Relaxed structures from a DFT study of Zr(NMe2)4 adsorbed on amorphous SiO2 with 4.1 OH per nm²

They can include metastable forms and reference structures, such as a clean host or a free molecule. Learned potentials proposed many of the starting structures, and made any amorphous part.

A slab (C8H36N4O60Si29Zr), relaxed in r2SCAN+rVV10 with the first 34 atoms held:
138
Lattice="12.0481 0 0 -0.1842 12.0409 0 0 0 35" pbc="T T F"
H 6.495 8.504 5
H 1.397 2.37 5.221
H 5.891 4.253 5.189
H 11.44 11.547 5.236
O 0.269 11.591 5.618
O 0.771 2.226 5.933
O 8.161 3.645 6.092
H 10.633 4.226 6.212
Si 6.606 3.958 6.436
Si 6.571 8.685 6.449
Si 0.771 0.764 6.654
O 7.192 10.182 6.744
H 2.94 4.14 6.884
Si 9.444 3.98 7.027
O 5.941 2.668 7.147
O 7.549 7.546 7.092
O 5.076 8.57 7.086
O 2.237 0.405 7.21
O 6.488 5.182 7.481
O 9.145 0.083 7.704
O 11.695 0.874 7.784
O 9.067 5.368 7.81
O 3.884 10.753 7.875
O 9.703 2.679 7.951
Si 7.654 6.183 7.968
Si 7.948 10.878 8
Si 3.326 0.06 8.346
Si 10.2 1.178 8.301
Si 4.285 9.267 8.312
O 8.806 9.659 8.647
O 2.967 8.441 8.835
O 6.863 11.426 9.101
O 5.329 9.28 9.562
O 2.308 11.819 9.685
Si 2.973 4.283 8.342
O 2.896 5.873 8.516
O 4.46 1.171 8.652
Si 5.346 2.524 8.662
O 4.365 3.76 8.976
O 1.789 3.539 9.171
O 7.251 6.429 9.507
Si 2.86 7.035 9.607
O 6.488 2.608 9.819
O 10.335 1.105 9.904
Si 9.209 9.431 10.232
O 1.473 6.923 10.421
O 11.636 3.341 10.505
O 4.192 6.996 10.546
Si 1.2 3.315 10.668
O 8.959 7.907 10.69
O 10.693 9.863 10.688
Si 7.112 11.469 10.704
O 8.968 3.18 10.797
Si 10.394 2.393 10.901
Si 7.6 7.059 10.938
Si 4.977 8.389 10.883
Si 7.547 2.416 11.031
O 7.938 0.849 11.063
O 8.196 10.35 11.099
Si 1.978 0.236 11.153
O 1.723 1.859 11.223
O 6.416 8.036 11.501
O 1.607 4.591 11.636
O 0.465 11.458 11.578
O 3.951 9.255 11.742
O 5.874 11.265 11.722
Si 1.098 6.159 11.799
O 7.724 5.939 12.088
O 11.555 6.18 12.091
Si 11.367 10.421 12.065
O 2.945 11.777 12.185
O 10.706 1.839 12.373
O 7.022 2.718 12.534
Si 3.344 10.315 12.789
O 1.769 7.082 12.984
O 11.824 9.139 12.964
O 10.294 11.275 12.969
Si 5.924 11.19 13.367
Si 10.267 0.765 13.488
O 2.097 9.619 13.455
H 7.967 10.278 13.466
Si 10.855 6.188 13.57
O 9.468 7.047 13.598
Si 8.006 6.325 13.657
Si 1.027 8.375 13.75
O 8.727 1.054 13.87
Si 7.288 1.828 13.894
O 7.097 10.173 13.871
O 4.524 10.576 13.875
O 6.208 0.629 13.972
H 2.71 4.517 14.033
H 6.843 8.199 14.084
O 10.656 4.732 14.171
O 6.889 7.265 14.343
H 9.111 4.679 14.446
O 11.868 7.098 14.537
H 1.048 4.385 14.623
O 8.145 4.988 14.563
O 11.239 0.966 14.783
H 11.43 1.894 14.95
C 2.104 4.357 14.931
H 7.359 3.665 15.065
O 7.083 2.729 15.202
H 2.308 3.345 15.305
H 4.411 5.615 15.411
H 3.459 8.208 15.424
H 0.702 10.591 15.545
N 1.377 8.571 15.57
H 10.847 4.851 15.728
H 3.044 9.889 15.756
H 11.492 9.395 15.892
N 2.389 5.359 15.952
C 2.769 8.856 15.965
C 0.492 9.651 16.067
C 3.798 5.407 16.296
Zr 0.816 6.54 16.358
H 9.638 6.71 16.592
H 4.137 4.452 16.716
N 11.062 5.163 16.724
H 3.996 6.194 17.027
H 2.877 8.68 17.042
H 0.209 3.473 17.114
H 0.658 9.802 17.134
H 8.996 5.191 17.215
C 9.866 5.853 17.231
C 11.396 3.99 17.542
H 10.554 3.291 17.585
H 10.041 6.197 18.251
N 0.792 7.164 18.311
H 11.149 8.414 18.371
H 11.649 4.3 18.558
H 2.494 5.964 18.662
C -0.099 8.055 19.021
C 1.847 6.674 19.184
H 0.433 8.933 19.414
H 2.478 7.494 19.559
H 11.483 7.55 19.88
H 1.43 6.154 20.058

A slab (C8H36N4O60Si29Zr), relaxed in r2SCAN+rVV10 with the first 34 atoms held:
138
Lattice="12.0481 0 0 -0.1842 12.0409 0 0 0 35" pbc="T T F"
H 6.495 8.504 5
H 1.397 2.37 5.221
H 5.891 4.253 5.189
H 11.44 11.547 5.236
O 0.269 11.591 5.618
O 0.771 2.226 5.933
O 8.161 3.645 6.092
H 10.633 4.226 6.212
Si 6.606 3.958 6.436
Si 6.571 8.685 6.449
Si 0.771 0.764 6.654
O 7.192 10.182 6.744
H 2.94 4.14 6.884
Si 9.444 3.98 7.027
O 5.941 2.668 7.147
O 7.549 7.546 7.092
O 5.076 8.57 7.086
O 2.237 0.405 7.21
O 6.488 5.182 7.481
O 9.145 0.083 7.704
O 11.695 0.874 7.784
O 9.067 5.368 7.81
O 3.884 10.753 7.875
O 9.703 2.679 7.951
Si 7.654 6.183 7.968
Si 7.948 10.878 8
Si 3.326 0.06 8.346
Si 10.2 1.178 8.301
Si 4.285 9.267 8.312
O 8.806 9.659 8.647
O 2.967 8.441 8.835
O 6.863 11.426 9.101
O 5.329 9.28 9.562
O 2.308 11.819 9.685
Si 3.019 4.292 8.327
O 3.035 5.889 8.438
O 4.472 1.162 8.662
Si 5.367 2.513 8.665
O 4.384 3.742 8.992
O 1.811 3.591 9.156
O 7.317 6.418 9.533
Si 2.859 7.011 9.553
O 6.538 2.627 9.792
O 10.35 1.097 9.905
O 1.406 6.77 10.228
Si 9.185 9.475 10.222
O 10.657 10.024 10.531
O 11.732 3.261 10.551
O 4.14 7.017 10.563
Si 1.297 3.31 10.668
O 9 7.957 10.705
Si 7.099 11.493 10.707
O 9.044 3.177 10.8
Si 10.453 2.356 10.93
Si 4.971 8.384 10.903
O 7.967 0.863 11.018
Si 7.605 2.433 10.999
Si 7.664 7.069 10.965
Si 2.006 0.277 11.137
O 8.153 10.351 11.111
O 1.958 1.915 11.232
O 0.329 11.793 11.384
O 6.412 7.982 11.494
O 1.68 4.58 11.636
Si 1.145 6.133 11.701
O 5.858 11.355 11.741
Si 11.411 10.594 11.841
O 3.988 9.235 11.857
O 7.941 6.022 12.153
O 2.766 11.591 12.245
O 11.685 6.203 12.264
O 10.733 1.829 12.426
O 0.209 9.335 12.392
O 7.073 2.75 12.495
O 1.956 7.184 12.661
Si 3.361 10.245 12.947
O 10.391 11.256 12.936
Si 1.142 8.427 13.361
Si 5.928 11.299 13.392
Si 10.264 0.728 13.513
H 7.983 10.418 13.548
O 8.682 0.925 13.747
Si 8.295 6.402 13.712
O 9.708 7.216 13.691
H 3.323 3.899 13.836
Si 11.18 6.523 13.819
Si 7.347 1.863 13.853
O 2.275 9.466 13.879
O 7.094 10.28 13.893
O 4.545 10.684 13.942
O 6.172 0.753 13.986
H 2.298 1.716 14.091
H 6.988 8.184 14.153
H 1.504 0.144 14.283
H 2.66 5.477 14.312
H 1.659 4.035 14.437
O 7.121 7.261 14.411
O 0.158 7.694 14.417
C 2.688 4.413 14.568
O 8.525 5.043 14.577
H 9.522 4.922 14.705
O 11.11 5.205 14.683
C 2.144 0.885 14.781
O 10.954 0.958 14.948
H 3.114 0.405 14.959
H 7.716 3.703 14.998
H 11.867 1.247 15.129
O 7.319 2.807 15.144
H 5.223 4.2 15.511
N 3.155 4.21 15.931
H 11.658 4.654 15.914
H 4.556 5.784 15.939
N 1.531 1.334 16.022
C 4.498 4.711 16.154
H 0.354 11.552 16.443
H 10.608 2.657 16.71
C 1.263 0.195 16.9
Zr 1.796 3.163 16.95
N 11.917 4.3 16.917
H 1.995 11.665 17.105
H 4.792 4.552 17.192
H 9.849 4.123 17.35
H 0.839 6.134 17.279
C 10.756 3.511 17.372
H 3.948 2.034 17.711
C 0.03 5.538 17.703
H 11.16 6.133 17.661
H 0.844 0.528 17.855
H 10.905 3.155 18.397
H 0.254 5.316 18.75
C 3.65 2.164 18.766
N 2.388 2.882 18.869
H 3.59 1.159 19.204
H 4.473 2.707 19.249
C 1.931 3.04 20.225
H 0.97 3.558 20.249
H 1.8 2.069 20.725
H 2.642 3.623 20.826

A slab (C8H36N4O60Si29Zr), relaxed in r2SCAN+rVV10 with the first 34 atoms held:
138
Lattice="12.0481 0 0 -0.1842 12.0409 0 0 0 35" pbc="T T F"
H 6.495 8.504 5
H 1.397 2.37 5.221
H 5.891 4.253 5.189
H 11.44 11.547 5.236
O 0.269 11.591 5.618
O 0.771 2.226 5.933
O 8.161 3.645 6.092
H 10.633 4.226 6.212
Si 6.606 3.958 6.436
Si 6.571 8.685 6.449
Si 0.771 0.764 6.654
O 7.192 10.182 6.744
H 2.94 4.14 6.884
Si 9.444 3.98 7.027
O 5.941 2.668 7.147
O 7.549 7.546 7.092
O 5.076 8.57 7.086
O 2.237 0.405 7.21
O 6.488 5.182 7.481
O 9.145 0.083 7.704
O 11.695 0.874 7.784
O 9.067 5.368 7.81
O 3.884 10.753 7.875
O 9.703 2.679 7.951
Si 7.654 6.183 7.968
Si 7.948 10.878 8
Si 3.326 0.06 8.346
Si 10.2 1.178 8.301
Si 4.285 9.267 8.312
O 8.806 9.659 8.647
O 2.967 8.441 8.835
O 6.863 11.426 9.101
O 5.329 9.28 9.562
O 2.308 11.819 9.685
Si 3.019 4.297 8.33
O 2.998 5.891 8.472
O 4.467 1.167 8.661
Si 5.365 2.516 8.667
O 4.393 3.755 8.985
O 1.82 3.572 9.148
O 7.316 6.415 9.536
Si 2.841 7.023 9.582
O 6.525 2.608 9.809
O 10.354 1.101 9.898
Si 9.19 9.461 10.215
O 1.402 6.797 10.296
O 11.728 3.298 10.516
O 10.677 9.981 10.502
O 4.131 7.032 10.58
O 9.035 3.196 10.747
Si 1.294 3.318 10.659
O 8.995 7.95 10.706
Si 7.114 11.499 10.703
Si 10.45 2.39 10.884
Si 4.969 8.395 10.91
O 7.989 0.863 11.032
Si 7.616 2.434 10.999
Si 7.66 7.063 10.974
Si 1.997 0.281 11.135
O 8.169 10.352 11.108
O 1.928 1.915 11.227
O 0.323 11.778 11.359
O 6.411 7.988 11.497
O 1.694 4.575 11.634
O 5.87 11.363 11.731
Si 1.161 6.123 11.764
Si 11.424 10.564 11.807
O 3.989 9.264 11.858
O 7.947 6.031 12.169
O 2.742 11.619 12.274
O 10.725 1.851 12.368
O 11.722 6.16 12.382
O 0.24 9.328 12.382
O 7.139 2.749 12.512
O 1.979 7.169 12.728
O 10.367 11.228 12.87
Si 3.367 10.273 12.954
H 7.95 10.296 13.336
Si 10.34 0.72 13.445
Si 1.162 8.43 13.382
Si 5.958 11.303 13.38
Si 8.314 6.413 13.731
O 9.723 7.241 13.706
O 8.796 0.981 13.846
O 7.131 10.274 13.849
Si 7.42 1.879 13.879
H 1.098 2.734 13.934
Si 11.187 6.536 13.925
O 2.284 9.491 13.892
O 4.562 10.722 13.936
O 6.267 0.742 13.993
H 6.99 8.196 14.131
O 7.141 7.287 14.419
H 1.76 4.289 14.47
O 0.153 7.765 14.459
O 8.55 5.063 14.598
O 11.32 0.894 14.695
C 1.529 3.266 14.782
H 9.553 5.006 14.82
H 2.396 0.127 14.948
O 11.081 5.295 14.881
H 7.727 3.732 15.024
H 2.453 2.775 15.091
O 7.351 2.823 15.164
H 11.826 3.867 15.535
H 11.659 10.519 15.475
H 3.769 0.785 15.841
H 9.379 11.138 15.806
C 2.877 0.153 15.931
N 0.56 3.277 15.897
H 9.695 9.448 16.245
H 3.035 11.176 16.16
H 9.435 1.878 16.444
N 11.37 10.761 16.422
Zr 0.018 1.093 16.514
C 9.919 10.489 16.496
H 1.337 5.067 16.721
N 1.954 0.654 16.931
C 1.106 4.044 17.031
H 11.851 8.832 17.186
H 1.133 10.013 17.184
C 0.064 9.882 17.343
H 2.018 3.567 17.396
C 9.489 1.942 17.536
H 9.577 10.698 17.51
H 9.25 2.979 17.802
H 0.37 4.08 17.835
H 8.694 1.297 17.933
N 10.804 1.549 18.03
C 2.556 0.755 18.242
H 3.439 1.409 18.228
H 11.871 10.162 18.37
H 2.696 11.815 18.618
H 1.851 1.173 18.968
C 10.903 1.638 19.467
H 11.892 1.33 19.813
H 10.725 2.664 19.819
H 10.162 0.992 19.959

A slab (C8H36N4O60Si29Zr), relaxed in r2SCAN+rVV10 with the first 34 atoms held:
138
Lattice="12.0481 0 0 -0.1842 12.0409 0 0 0 35" pbc="T T F"
H 6.495 8.504 5
H 1.397 2.37 5.221
H 5.891 4.253 5.189
H 11.44 11.547 5.236
O 0.269 11.591 5.618
O 0.771 2.226 5.933
O 8.161 3.645 6.092
H 10.633 4.226 6.212
Si 6.606 3.958 6.436
Si 6.571 8.685 6.449
Si 0.771 0.764 6.654
O 7.192 10.182 6.744
H 2.94 4.14 6.884
Si 9.444 3.98 7.027
O 5.941 2.668 7.147
O 7.549 7.546 7.092
O 5.076 8.57 7.086
O 2.237 0.405 7.21
O 6.488 5.182 7.481
O 9.145 0.083 7.704
O 11.695 0.874 7.784
O 9.067 5.368 7.81
O 3.884 10.753 7.875
O 9.703 2.679 7.951
Si 7.654 6.183 7.968
Si 7.948 10.878 8
Si 3.326 0.06 8.346
Si 10.2 1.178 8.301
Si 4.285 9.267 8.312
O 8.806 9.659 8.647
O 2.967 8.441 8.835
O 6.863 11.426 9.101
O 5.329 9.28 9.562
O 2.308 11.819 9.685
Si 3.013 4.305 8.324
O 3.049 5.9 8.46
O 4.473 1.16 8.661
Si 5.36 2.514 8.662
O 4.364 3.732 8.992
O 1.778 3.635 9.135
O 7.328 6.414 9.534
Si 2.87 7.023 9.573
O 6.53 2.654 9.783
O 10.372 1.106 9.901
Si 9.21 9.472 10.201
O 1.421 6.782 10.267
O 10.697 9.995 10.473
Si 1.278 3.334 10.646
O 11.712 3.313 10.553
O 4.14 7.047 10.595
O 9.022 7.958 10.71
O 9.045 3.187 10.782
Si 7.069 11.487 10.752
Si 10.453 2.37 10.916
Si 4.989 8.41 10.918
O 7.973 0.868 10.959
Si 7.61 2.43 10.97
Si 7.684 7.069 10.957
Si 1.998 0.305 11.12
O 8.19 10.355 11.088
O 1.924 1.934 11.174
O 0.332 11.792 11.35
O 6.435 7.979 11.486
O 1.7 4.573 11.642
Si 1.201 6.126 11.735
Si 11.448 10.565 11.782
O 4.031 9.29 11.867
O 5.978 11.316 11.921
O 7.999 6.024 12.144
O 2.76 11.668 12.245
O 11.742 6.153 12.348
O 0.266 9.302 12.305
O 10.749 1.823 12.401
O 7.092 2.752 12.471
O 1.998 7.17 12.705
H 7.668 9.892 12.723
Si 3.398 10.338 12.916
O 10.415 11.197 12.877
H 4.469 2.129 12.967
H 2.928 2.93 13.29
Si 1.213 8.47 13.328
Si 10.294 0.667 13.437
O 7.284 9.966 13.613
O 8.724 0.924 13.684
C 3.917 2.707 13.706
Si 8.3 6.405 13.706
Si 6.117 11.13 13.744
Si 7.391 1.859 13.811
H 4.434 3.67 13.845
Si 11.244 6.629 13.837
O 9.741 7.177 13.764
O 2.313 9.524 13.829
O 6.238 0.743 14.014
O 4.511 10.796 13.964
H 7.094 8.243 14.091
O 7.141 7.3 14.35
O 0.191 7.797 14.403
O 8.468 5.044 14.583
O 11.143 0.92 14.794
N 3.796 1.981 14.946
H 11.93 4.73 14.895
H 9.381 4.893 14.88
O 11.197 5.348 14.854
H 7.658 3.696 15.012
O 7.365 2.767 15.126
H 1.758 0.091 15.232
H 11.44 0.167 15.307
H 1.812 2.579 15.398
N 6.235 10.982 15.668
C 2.827 2.611 15.827
H 5.011 9.251 15.754
H 8.344 10.8 15.815
H 1.121 10.558 15.915
Zr 4.686 0.449 15.966
H 3.085 3.663 16.023
H 6.736 8.949 16.05
H 7.906 0.409 16.074
C 5.915 9.651 16.212
C 7.526 11.393 16.244
C 1.561 11.54 16.151
N 2.894 11.403 16.697
H 2.783 2.106 16.8
H 5.335 3.341 16.882
H 0.884 12.04 16.868
H 5.755 9.71 17.295
H 7.523 11.231 17.324
N 5.474 1.378 17.613
H 2.549 9.516 17.585
C 5.635 2.808 17.784
C 2.877 10.533 17.851
H 6.686 3.065 17.98
H 3.866 10.45 18.303
H 5.038 3.181 18.63
H 2.191 10.903 18.63
H 5.63 11.625 18.663
C 5.895 0.667 18.798
H 6.944 0.885 19.049
H 5.285 0.934 19.675

A slab (C8H36N4O60Si29Zr), relaxed in r2SCAN+rVV10 with the first 34 atoms held:
138
Lattice="12.0481 0 0 -0.1842 12.0409 0 0 0 35" pbc="T T F"
H 6.495 8.504 5
H 1.397 2.37 5.221
H 5.891 4.253 5.189
H 11.44 11.547 5.236
O 0.269 11.591 5.618
O 0.771 2.226 5.933
O 8.161 3.645 6.092
H 10.633 4.226 6.212
Si 6.606 3.958 6.436
Si 6.571 8.685 6.449
Si 0.771 0.764 6.654
O 7.192 10.182 6.744
H 2.94 4.14 6.884
Si 9.444 3.98 7.027
O 5.941 2.668 7.147
O 7.549 7.546 7.092
O 5.076 8.57 7.086
O 2.237 0.405 7.21
O 6.488 5.182 7.481
O 9.145 0.083 7.704
O 11.695 0.874 7.784
O 9.067 5.368 7.81
O 3.884 10.753 7.875
O 9.703 2.679 7.951
Si 7.654 6.183 7.968
Si 7.948 10.878 8
Si 3.326 0.06 8.346
Si 10.2 1.178 8.301
Si 4.285 9.267 8.312
O 8.806 9.659 8.647
O 2.967 8.441 8.835
O 6.863 11.426 9.101
O 5.329 9.28 9.562
O 2.308 11.819 9.685
Si 3.014 4.297 8.326
O 3.009 5.892 8.463
O 4.471 1.164 8.659
Si 5.364 2.516 8.67
O 4.381 3.747 8.988
O 1.797 3.593 9.133
O 7.315 6.419 9.534
Si 2.845 7.022 9.573
O 6.519 2.621 9.821
O 10.346 1.095 9.902
Si 9.191 9.47 10.216
O 1.396 6.799 10.274
O 11.709 3.299 10.518
O 10.676 9.989 10.513
Si 1.276 3.317 10.642
O 4.126 7.032 10.581
O 8.993 7.958 10.714
Si 7.105 11.493 10.704
O 9.034 3.185 10.761
Si 10.446 2.374 10.902
Si 4.958 8.401 10.913
Si 7.608 2.438 11.014
Si 7.651 7.077 10.965
Si 1.996 0.281 11.135
O 7.96 0.863 11.051
O 8.174 10.36 11.104
O 1.902 1.91 11.181
O 0.327 11.77 11.373
O 6.401 7.985 11.498
O 1.676 4.577 11.616
Si 1.172 6.127 11.739
O 5.862 11.322 11.725
O 3.969 9.265 11.849
Si 11.414 10.572 11.825
O 7.953 6.035 12.156
O 2.757 11.632 12.264
O 10.732 1.847 12.391
O 11.721 6.138 12.369
O 0.208 9.315 12.392
O 7.162 2.771 12.535
H 5.261 4.692 12.499
H 4.22 2.418 12.559
O 1.964 7.184 12.705
O 10.355 11.237 12.887
Si 3.37 10.289 12.952
H 3.783 5.355 13.206
H 2.759 3.037 13.347
Si 1.177 8.457 13.375
Si 5.964 11.27 13.376
Si 10.334 0.724 13.475
C 3.783 2.686 13.538
C 4.744 4.882 13.455
H 8.012 10.374 13.462
Si 8.277 6.407 13.716
O 9.725 7.161 13.758
O 6.269 0.719 13.949
O 8.79 0.997 13.859
Si 7.399 1.859 13.877
Si 11.223 6.596 13.868
O 2.287 9.508 13.881
O 7.138 10.245 13.851
O 4.574 10.692 13.934
H 5.33 5.618 14.013
H 3.717 1.762 14.122
N 4.575 3.674 14.223
H 7.052 8.263 14.163
O 7.15 7.326 14.392
O 0.176 7.753 14.446
O 8.438 5.021 14.559
O 11.326 0.964 14.728
H 9.337 4.904 14.914
O 11.139 5.325 14.88
H 2.312 4.671 15.042
H 7.629 3.696 15.077
O 7.296 2.772 15.211
H 11.925 4.892 15.233
H 11.332 0.344 15.458
C 2.04 4.557 16.095
Zr 5.023 3.365 16.212
H 1.134 3.91 16.151
H 3.69 11.778 16.208
H 1.747 5.549 16.485
H 2.934 1.205 16.554
H 6.136 11.8 16.7
N 3.125 3.98 16.833
H 4.833 6.291 16.822
C 3.788 0.605 16.88
N 4.996 1.403 16.886
H 6.506 6.853 16.918
N 6.244 4.765 17.14
C 6.129 0.634 17.345
C 5.789 6.129 17.328
H 7.038 1.24 17.352
H 8.297 5.202 17.409
H 7.842 3.509 17.673
C 7.506 4.541 17.803
H 3.556 0.214 17.884
C 2.808 3.86 18.24
H 5.976 0.25 18.365
H 1.928 3.218 18.412
H 5.645 6.366 18.394
H 2.593 4.837 18.702
H 3.645 3.414 18.786
H 7.441 4.735 18.885

A slab (C8H36N4O60Si29Zr), relaxed in r2SCAN+rVV10 with the first 34 atoms held:
138
Lattice="12.0481 0 0 -0.1842 12.0409 0 0 0 35" pbc="T T F"
H 6.495 8.504 5
H 1.397 2.37 5.221
H 5.891 4.253 5.189
H 11.44 11.547 5.236
O 0.269 11.591 5.618
O 0.771 2.226 5.933
O 8.161 3.645 6.092
H 10.633 4.226 6.212
Si 6.606 3.958 6.436
Si 6.571 8.685 6.449
Si 0.771 0.764 6.654
O 7.192 10.182 6.744
H 2.94 4.14 6.884
Si 9.444 3.98 7.027
O 5.941 2.668 7.147
O 7.549 7.546 7.092
O 5.076 8.57 7.086
O 2.237 0.405 7.21
O 6.488 5.182 7.481
O 9.145 0.083 7.704
O 11.695 0.874 7.784
O 9.067 5.368 7.81
O 3.884 10.753 7.875
O 9.703 2.679 7.951
Si 7.654 6.183 7.968
Si 7.948 10.878 8
Si 3.326 0.06 8.346
Si 10.2 1.178 8.301
Si 4.285 9.267 8.312
O 8.806 9.659 8.647
O 2.967 8.441 8.835
O 6.863 11.426 9.101
O 5.329 9.28 9.562
O 2.308 11.819 9.685
Si 3.014 4.298 8.326
O 3.011 5.893 8.462
O 4.471 1.164 8.659
Si 5.364 2.516 8.67
O 4.381 3.747 8.989
O 1.796 3.595 9.133
O 7.315 6.419 9.534
Si 2.846 7.022 9.573
O 6.519 2.62 9.82
O 10.347 1.097 9.902
Si 9.191 9.471 10.216
O 1.397 6.797 10.273
O 11.708 3.301 10.519
O 10.674 9.991 10.514
Si 1.276 3.317 10.642
O 4.126 7.032 10.581
O 8.993 7.958 10.714
Si 7.105 11.494 10.705
O 9.034 3.186 10.762
Si 10.446 2.375 10.902
Si 4.958 8.401 10.912
O 7.964 0.863 11.048
Si 7.608 2.437 11.013
Si 7.652 7.077 10.964
Si 1.996 0.281 11.135
O 8.172 10.359 11.104
O 1.902 1.911 11.18
O 0.327 11.77 11.374
O 6.401 7.985 11.498
O 1.678 4.577 11.617
Si 1.174 6.127 11.739
O 5.864 11.329 11.729
O 3.971 9.267 11.849
Si 11.413 10.573 11.826
O 7.955 6.035 12.154
O 2.758 11.632 12.264
O 10.732 1.848 12.392
O 11.723 6.138 12.369
O 0.207 9.315 12.394
O 7.157 2.768 12.533
H 5.234 4.656 12.484
H 4.203 2.377 12.577
O 1.965 7.185 12.703
O 10.354 11.239 12.888
Si 3.371 10.29 12.951
H 3.767 5.328 13.204
H 2.746 3.007 13.362
C 4.73 4.854 13.445
Si 1.178 8.458 13.375
Si 5.964 11.274 13.379
Si 10.331 0.727 13.475
H 8.012 10.377 13.467
C 3.77 2.658 13.553
Si 8.28 6.406 13.713
O 9.727 7.161 13.758
O 8.786 0.999 13.858
Si 7.397 1.862 13.88
Si 11.226 6.596 13.868
O 2.287 9.509 13.88
O 7.137 10.247 13.853
O 4.574 10.694 13.934
O 6.268 0.721 13.96
H 5.325 5.592 13.991
H 3.704 1.741 14.149
N 4.566 3.652 14.225
H 7.052 8.258 14.166
O 7.152 7.321 14.392
O 0.179 7.752 14.446
O 8.447 5.018 14.552
O 11.322 0.968 14.73
H 9.347 4.901 14.907
O 11.142 5.325 14.879
H 7.636 3.709 15.06
H 2.312 4.641 15.063
O 7.3 2.786 15.206
H 11.927 4.886 15.228
H 11.305 0.365 15.474
H 1.123 3.849 16.137
C 2.031 4.494 16.11
Zr 5.032 3.36 16.212
H 3.892 11.717 16.27
H 1.738 5.475 16.529
H 3.048 1.092 16.582
N 3.108 3.889 16.838
H 4.691 6.257 16.757
H 6.324 6.929 16.845
H 6.336 11.901 16.774
C 3.932 0.548 16.927
N 5.09 1.416 16.935
N 6.201 4.831 17.089
H 8.216 5.42 17.348
C 5.655 6.165 17.264
C 6.261 0.722 17.414
H 7.13 1.384 17.437
H 7.89 3.698 17.617
C 7.479 4.703 17.747
H 3.71 0.16 17.935
C 2.771 3.718 18.235
H 5.496 6.403 18.327
H 6.116 0.329 18.432
H 1.889 3.071 18.37
H 2.548 4.677 18.729
H 3.6 3.252 18.775
H 7.406 4.894 18.829

A slab (C8H36N4O60Si29Zr), relaxed in r2SCAN+rVV10 with the first 34 atoms held:
138
Lattice="12.0481 0 0 -0.1842 12.0409 0 0 0 35" pbc="T T F"
H 6.495 8.504 5
H 1.397 2.37 5.221
H 5.891 4.253 5.189
H 11.44 11.547 5.236
O 0.269 11.591 5.618
O 0.771 2.226 5.933
O 8.161 3.645 6.092
H 10.633 4.226 6.212
Si 6.606 3.958 6.436
Si 6.571 8.685 6.449
Si 0.771 0.764 6.654
O 7.192 10.182 6.744
H 2.94 4.14 6.884
Si 9.444 3.98 7.027
O 5.941 2.668 7.147
O 7.549 7.546 7.092
O 5.076 8.57 7.086
O 2.237 0.405 7.21
O 6.488 5.182 7.481
O 9.145 0.083 7.704
O 11.695 0.874 7.784
O 9.067 5.368 7.81
O 3.884 10.753 7.875
O 9.703 2.679 7.951
Si 7.654 6.183 7.968
Si 7.948 10.878 8
Si 3.326 0.06 8.346
Si 10.2 1.178 8.301
Si 4.285 9.267 8.312
O 8.806 9.659 8.647
O 2.967 8.441 8.835
O 6.863 11.426 9.101
O 5.329 9.28 9.562
O 2.308 11.819 9.685
Si 3.013 4.297 8.327
O 3.008 5.892 8.465
O 4.472 1.164 8.659
Si 5.364 2.516 8.67
O 4.381 3.747 8.989
O 1.797 3.594 9.136
O 7.314 6.418 9.534
Si 2.845 7.023 9.575
O 6.52 2.62 9.82
O 10.345 1.093 9.902
Si 9.195 9.469 10.215
O 1.397 6.798 10.277
O 11.709 3.295 10.524
O 10.683 9.981 10.505
Si 1.277 3.316 10.646
O 4.126 7.032 10.583
O 8.993 7.957 10.713
Si 7.108 11.491 10.705
O 9.035 3.183 10.763
Si 10.446 2.37 10.905
Si 4.958 8.402 10.913
Si 7.608 2.438 11.014
Si 7.65 7.078 10.964
Si 1.998 0.281 11.136
O 7.958 0.863 11.058
O 8.18 10.361 11.101
O 1.906 1.911 11.184
O 0.329 11.768 11.372
O 6.401 7.987 11.497
O 1.677 4.577 11.62
Si 1.173 6.128 11.743
O 5.867 11.318 11.727
O 3.971 9.267 11.85
Si 11.417 10.568 11.819
O 7.95 6.036 12.156
O 2.762 11.634 12.264
O 10.729 1.839 12.395
O 11.721 6.138 12.373
O 0.213 9.313 12.389
O 7.157 2.778 12.533
H 5.221 4.69 12.549
H 4.188 2.416 12.598
O 1.964 7.184 12.709
O 10.346 11.232 12.866
Si 3.374 10.292 12.953
H 3.75 5.352 13.274
H 2.729 3.026 13.393
Si 1.181 8.463 13.378
Si 5.969 11.271 13.377
Si 10.333 0.703 13.475
C 4.713 4.875 13.511
H 8.031 10.394 13.517
C 3.754 2.675 13.58
Si 8.276 6.418 13.711
O 9.727 7.163 13.752
O 6.278 0.722 13.946
O 8.801 1.027 13.875
Si 7.401 1.869 13.876
Si 11.227 6.606 13.869
O 2.293 9.509 13.882
O 7.141 10.247 13.86
O 4.579 10.695 13.934
H 5.306 5.604 14.07
H 3.691 1.747 14.158
H 7.06 8.277 14.166
N 4.546 3.66 14.271
O 7.152 7.338 14.388
O 0.181 7.758 14.449
O 8.44 5.031 14.558
O 11.323 0.746 14.751
O 11.166 5.335 14.89
H 9.322 4.94 14.957
H 7.619 3.714 15.065
H 2.283 4.605 15.14
O 7.294 2.788 15.206
H 11.326 1.517 15.32
H 11.955 5.061 15.373
Zr 5.039 3.349 16.248
C 2.037 4.499 16.2
H 1.126 3.861 16.281
H 3.814 11.731 16.255
H 3.015 1.125 16.61
H 1.759 5.496 16.593
H 6.264 11.832 16.716
H 4.8 6.263 16.826
C 3.891 0.554 16.928
N 5.073 1.391 16.923
N 3.137 3.921 16.913
H 6.459 6.869 16.896
N 6.252 4.776 17.141
C 5.766 6.131 17.322
C 6.235 0.656 17.367
H 7.125 1.29 17.369
H 8.296 5.268 17.384
H 7.886 3.564 17.664
C 7.527 4.589 17.791
H 3.681 0.157 17.934
C 2.848 3.789 18.325
H 6.104 0.262 18.386
H 5.628 6.375 18.387
H 1.977 3.138 18.509
H 2.633 4.761 18.798
H 3.699 3.346 18.851
H 7.472 4.789 18.872
